Relaxed structures from a DFT study of SiMe4 adsorbed on Si0.5Ge0.5(100)-(2×1), with one Cl on each dimer atom

They can include metastable forms and reference structures, such as a clean host or a free molecule. Learned potentials proposed many of the starting structures, and made any amorphous part.

A slab (C4Cl8Ge28H28Si29), relaxed in r2SCAN+rVV10 with the first 32 atoms held:
97
Lattice="11.0667 0 0 0 11.0667 0 0 0 32" pbc="T T F"
H 3.596 0.844 5.008
H 9.13 0.837 5.006
H 4.705 1.918 5.013
H 10.255 1.961 5.027
H 0.814 3.579 5.035
H 6.37 3.603 5.013
H 1.926 4.693 5.019
H 7.489 4.716 5.039
H 9.122 6.337 5.039
H 3.593 6.367 5
H 4.722 7.495 5.027
H 10.248 7.492 5.04
H 0.82 9.111 5.042
H 6.348 9.117 5.04
H 1.931 10.231 5.012
H 7.464 10.232 5.009
Ge 2.767 0 5.954
Ge 8.3 0 5.954
Si 0 2.767 5.954
Ge 5.533 2.767 5.954
Ge 2.767 5.533 5.954
Si 8.3 5.533 5.954
Si 0 8.3 5.954
Si 5.533 8.3 5.954
Si 1.383 1.383 7.337
Ge 6.917 1.383 7.337
Si 4.15 4.15 7.337
Ge 9.683 4.15 7.337
Si 1.383 6.917 7.337
Si 6.917 6.917 7.337
Ge 4.15 9.683 7.337
Ge 9.683 9.683 7.337
Si 2.724 2.805 8.668
Si 0.047 5.513 8.698
Ge 5.537 5.533 8.716
Ge 2.753 8.28 8.735
Si 8.259 8.3 8.683
Si 5.545 11.048 8.71
Ge 0.002 0.043 8.756
Ge 8.331 2.743 8.779
Ge 4.113 1.383 9.988
Ge 9.661 6.896 9.989
Si 1.366 4.126 10.122
Si 6.937 4.163 10.059
Si 1.401 9.702 10.058
Si 9.715 1.4 10.214
Ge 4.163 6.922 10.207
Ge 6.904 9.664 10.156
Ge 5.537 2.777 11.366
Si 8.28 5.537 11.374
Ge 11.058 8.32 11.365
Si 2.767 11.056 11.375
Si 0.034 2.764 11.566
Ge 2.73 5.492 11.591
Si 5.536 8.306 11.627
Ge 8.338 11.061 11.611
Si 1.432 1.294 12.826
Si 6.967 6.842 12.842
Si 4.101 9.767 12.844
Ge 6.833 1.417 12.921
Ge 4.22 4.099 12.935
Ge 9.652 4.225 12.864
Ge 1.298 6.965 12.921
Si 9.775 9.63 12.89
Si 5.016 0.446 14.119
Ge 3.27 2.181 14.11
Ge 7.76 3.322 14.137
Si 6.04 5.095 14.128
Si 10.55 6.034 14.144
Ge 8.815 7.776 14.071
Ge 2.251 8.88 14.099
Si 0.479 10.606 14.084
Cl 11.034 0.063 15.997
Cl 5.56 5.64 16.042
Cl 5.505 11.001 16.036
Cl 2.722 2.678 16.142
Cl 10.998 5.547 16.078
Cl 8.258 8.309 16.093
Cl 2.781 8.405 16.142
Cl 8.262 2.82 16.178
H 5.858 8.46 17.827
H 8.137 10.683 17.792
H 7.083 0.7 18.7
H 4.812 9.551 18.736
C 5.604 8.805 18.833
C 7.812 10.958 18.799
H 8.736 7.795 18.94
H 8.681 0.296 19.325
H 5.188 7.953 19.378
Si 7.096 9.498 19.734
C 8.398 8.163 19.911
H 9.274 8.537 20.446
H 8.009 7.308 20.47
C 6.565 10.074 21.436
H 5.804 10.855 21.37
H 6.146 9.253 22.021
H 7.409 10.482 21.997

A slab (C4Cl8Ge28H28Si29), relaxed in r2SCAN+rVV10 with the first 32 atoms held:
97
Lattice="11.0667 0 0 0 11.0667 0 0 0 32" pbc="T T F"
H 3.596 0.844 5.008
H 9.13 0.837 5.006
H 4.705 1.918 5.013
H 10.255 1.961 5.027
H 0.814 3.579 5.035
H 6.37 3.603 5.013
H 1.926 4.693 5.019
H 7.489 4.716 5.039
H 9.122 6.337 5.039
H 3.593 6.367 5
H 4.722 7.495 5.027
H 10.248 7.492 5.04
H 0.82 9.111 5.042
H 6.348 9.117 5.04
H 1.931 10.231 5.012
H 7.464 10.232 5.009
Ge 2.767 0 5.954
Ge 8.3 0 5.954
Si 0 2.767 5.954
Ge 5.533 2.767 5.954
Ge 2.767 5.533 5.954
Si 8.3 5.533 5.954
Si 0 8.3 5.954
Si 5.533 8.3 5.954
Si 1.383 1.383 7.337
Ge 6.917 1.383 7.337
Si 4.15 4.15 7.337
Ge 9.683 4.15 7.337
Si 1.383 6.917 7.337
Si 6.917 6.917 7.337
Ge 4.15 9.683 7.337
Ge 9.683 9.683 7.337
Si 2.724 2.805 8.667
Si 0.047 5.513 8.697
Ge 5.537 5.533 8.715
Ge 2.753 8.28 8.734
Si 8.259 8.301 8.682
Si 5.545 11.048 8.709
Ge 0.001 0.043 8.755
Ge 8.331 2.743 8.778
Ge 4.113 1.384 9.986
Ge 9.662 6.897 9.986
Si 1.366 4.126 10.121
Si 6.937 4.163 10.057
Si 1.401 9.702 10.056
Si 9.716 1.401 10.213
Ge 4.163 6.922 10.206
Ge 6.905 9.665 10.154
Ge 5.537 2.777 11.364
Si 8.281 5.538 11.37
Ge 11.058 8.321 11.362
Si 2.767 11.057 11.373
Si 0.035 2.765 11.564
Ge 2.73 5.492 11.589
Si 5.536 8.307 11.625
Ge 8.338 11.062 11.609
Si 1.433 1.296 12.823
Si 6.967 6.844 12.838
Si 4.102 9.768 12.84
Ge 6.834 1.419 12.919
Ge 4.221 4.101 12.932
Ge 9.653 4.227 12.859
Ge 1.299 6.966 12.918
Si 9.776 9.631 12.887
Si 5.015 0.447 14.115
Ge 3.27 2.183 14.106
Ge 7.761 3.325 14.131
Si 6.04 5.098 14.123
Si 10.55 6.036 14.139
Ge 8.816 7.777 14.066
Ge 2.252 8.882 14.096
Si 0.48 10.607 14.079
Cl 11.034 0.064 15.992
Cl 5.562 5.644 16.037
Cl 5.502 10.997 16.032
Cl 2.719 2.679 16.137
Cl 10.997 5.55 16.074
Cl 8.259 8.309 16.088
Cl 2.779 8.409 16.138
Cl 8.268 2.828 16.171
H 8.193 10.777 17.686
H 5.982 8.504 17.921
H 7.171 0.803 18.616
C 7.922 0.014 18.7
H 4.962 9.618 18.831
H 8.944 7.959 18.904
C 5.77 8.887 18.922
H 8.81 0.453 19.161
H 5.391 8.053 19.519
Si 7.29 9.641 19.722
C 8.633 8.343 19.878
H 9.519 8.756 20.367
H 8.292 7.494 20.475
C 6.842 10.266 21.43
H 6.046 11.012 21.384
H 7.703 10.73 21.917
H 6.498 9.453 22.074

A slab (C4Cl8Ge28H28Si29), relaxed in r2SCAN+rVV10 with the first 32 atoms held:
97
Lattice="11.0667 0 0 0 11.0667 0 0 0 32" pbc="T T F"
H 3.596 0.844 5.008
H 9.13 0.837 5.006
H 4.705 1.918 5.013
H 10.255 1.961 5.027
H 0.814 3.579 5.035
H 6.37 3.603 5.013
H 1.926 4.693 5.019
H 7.489 4.716 5.039
H 9.122 6.337 5.039
H 3.593 6.367 5
H 4.722 7.495 5.027
H 10.248 7.492 5.04
H 0.82 9.111 5.042
H 6.348 9.117 5.04
H 1.931 10.231 5.012
H 7.464 10.232 5.009
Ge 2.767 0 5.954
Ge 8.3 0 5.954
Si 0 2.767 5.954
Ge 5.533 2.767 5.954
Ge 2.767 5.533 5.954
Si 8.3 5.533 5.954
Si 0 8.3 5.954
Si 5.533 8.3 5.954
Si 1.383 1.383 7.337
Ge 6.917 1.383 7.337
Si 4.15 4.15 7.337
Ge 9.683 4.15 7.337
Si 1.383 6.917 7.337
Si 6.917 6.917 7.337
Ge 4.15 9.683 7.337
Ge 9.683 9.683 7.337
Si 2.725 2.804 8.667
Si 0.047 5.514 8.697
Ge 5.538 5.532 8.718
Ge 2.753 8.281 8.736
Si 8.259 8.301 8.681
Si 5.546 11.047 8.709
Ge 0.001 0.044 8.758
Ge 8.332 2.742 8.78
Ge 4.114 1.382 9.985
Ge 9.66 6.897 9.986
Si 1.365 4.125 10.119
Si 6.939 4.162 10.062
Si 1.4 9.703 10.061
Si 9.715 1.4 10.218
Ge 4.164 6.923 10.208
Ge 6.905 9.665 10.156
Ge 5.538 2.77 11.366
Si 8.283 5.54 11.375
Ge 11.052 8.322 11.366
Si 2.77 11.059 11.376
Si 0.035 2.767 11.567
Ge 2.729 5.49 11.587
Si 5.539 8.307 11.629
Ge 8.337 11.059 11.615
Si 1.436 1.299 12.828
Si 6.972 6.847 12.845
Si 4.106 9.77 12.845
Ge 6.832 1.413 12.928
Ge 4.219 4.095 12.927
Ge 9.656 4.229 12.865
Ge 1.294 6.961 12.914
Si 9.771 9.627 12.899
Si 5.013 0.445 14.133
Ge 3.271 2.186 14.118
Ge 7.761 3.325 14.129
Si 6.037 5.092 14.113
Ge 8.813 7.777 14.095
Ge 2.246 8.88 14.08
Si 0.481 10.608 14.078
Si 10.553 6.036 14.152
Cl 11.064 0.06 16
Cl 5.545 5.618 16.027
Cl 2.731 2.711 16.145
Cl 11.032 5.544 16.079
Cl 8.242 8.303 16.114
Cl 2.751 8.398 16.13
Cl 5.495 10.989 16.052
Cl 8.268 2.852 16.177
H 5.275 8.206 17.757
H 2.978 6.019 17.867
H 6.373 7.124 18.612
H 4.066 4.918 18.712
C 5.587 7.871 18.749
C 3.357 5.739 18.852
H 2.487 8.912 19.048
H 6.034 8.727 19.261
H 2.515 5.349 19.43
Si 4.149 7.188 19.741
C 2.879 8.54 19.998
H 3.313 9.391 20.529
H 2.031 8.181 20.586
H 5.527 5.814 21.289
C 4.784 6.606 21.404
H 3.975 6.212 22.024
H 5.256 7.423 21.957

A slab (C4Cl8Ge28H28Si29), relaxed in r2SCAN+rVV10 with the first 32 atoms held:
97
Lattice="11.0667 0 0 0 11.0667 0 0 0 32" pbc="T T F"
H 3.596 0.844 5.008
H 9.13 0.837 5.006
H 4.705 1.918 5.013
H 10.255 1.961 5.027
H 0.814 3.579 5.035
H 6.37 3.603 5.013
H 1.926 4.693 5.019
H 7.489 4.716 5.039
H 9.122 6.337 5.039
H 3.593 6.367 5
H 4.722 7.495 5.027
H 10.248 7.492 5.04
H 0.82 9.111 5.042
H 6.348 9.117 5.04
H 1.931 10.231 5.012
H 7.464 10.232 5.009
Ge 2.767 0 5.954
Ge 8.3 0 5.954
Si 0 2.767 5.954
Ge 5.533 2.767 5.954
Ge 2.767 5.533 5.954
Si 8.3 5.533 5.954
Si 0 8.3 5.954
Si 5.533 8.3 5.954
Si 1.383 1.383 7.337
Ge 6.917 1.383 7.337
Si 4.15 4.15 7.337
Ge 9.683 4.15 7.337
Si 1.383 6.917 7.337
Si 6.917 6.917 7.337
Ge 4.15 9.683 7.337
Ge 9.683 9.683 7.337
Si 2.725 2.804 8.668
Si 0.046 5.514 8.697
Ge 5.537 5.533 8.716
Ge 2.753 8.28 8.734
Si 8.258 8.302 8.682
Si 5.546 11.047 8.71
Ge 0.001 0.044 8.756
Ge 8.332 2.743 8.778
Ge 4.115 1.382 9.987
Ge 9.659 6.898 9.988
Si 1.366 4.126 10.119
Si 6.938 4.164 10.059
Si 1.4 9.701 10.057
Si 9.714 1.4 10.214
Ge 4.164 6.923 10.206
Ge 6.905 9.665 10.158
Ge 5.541 2.773 11.365
Si 8.278 5.541 11.374
Ge 11.053 8.324 11.364
Si 2.769 11.053 11.374
Si 0.033 2.766 11.563
Ge 2.729 5.493 11.585
Si 5.537 8.305 11.63
Ge 8.339 11.061 11.614
Si 1.432 1.294 12.818
Si 6.968 6.846 12.85
Si 4.102 9.765 12.848
Ge 6.837 1.417 12.928
Ge 4.222 4.101 12.925
Ge 9.652 4.228 12.858
Ge 1.296 6.966 12.912
Si 9.774 9.63 12.897
Si 5.015 0.445 14.123
Ge 3.273 2.181 14.092
Ge 7.763 3.327 14.137
Si 6.035 5.093 14.127
Si 10.55 6.037 14.137
Ge 8.814 7.779 14.086
Ge 2.248 8.876 14.097
Si 0.483 10.609 14.082
Cl 11.056 0.082 15.996
Cl 5.531 5.617 16.041
Cl 5.484 11.01 16.049
Cl 2.724 2.688 16.123
Cl 11.02 5.537 16.062
Cl 8.263 8.309 16.11
Cl 2.747 8.367 16.138
Cl 8.295 2.857 16.178
H 2.649 5.202 17.73
H 0.381 2.98 17.847
H 1.615 6.313 18.627
H 10.407 4.084 18.746
C 2.343 5.504 18.734
C 0.14 3.346 18.848
H 3.283 2.355 18.954
H 3.221 5.919 19.236
H 10.805 2.504 19.418
Si 1.638 4.069 19.715
C 2.946 2.743 19.917
H 3.822 3.133 20.44
H 2.563 1.9 20.497
H 0.353 5.463 21.326
C 1.117 4.685 21.406
H 0.702 3.876 22.012
H 1.962 5.108 21.953
